Relaxed crystal structures

Ba2SnTe3 (Pnma), relaxed in r2SCAN+rVV10:
{"group": "Pnma", "cell": {"a": 8.366, "b": 8.223, "c": 15.516}, "sites": [["Ba", "4c", 0.6182, 0.25, 0.4561], ["Ba", "4c", 0.9581, 0.25, 0.7274], ["Sn", "4c", 0.1009, 0.25, 0.4152], ["Te", "4c", 0.2538, 0.25, 0.5808], ["Te", "8d", 0.3201, 1.0037, 0.3597]]}
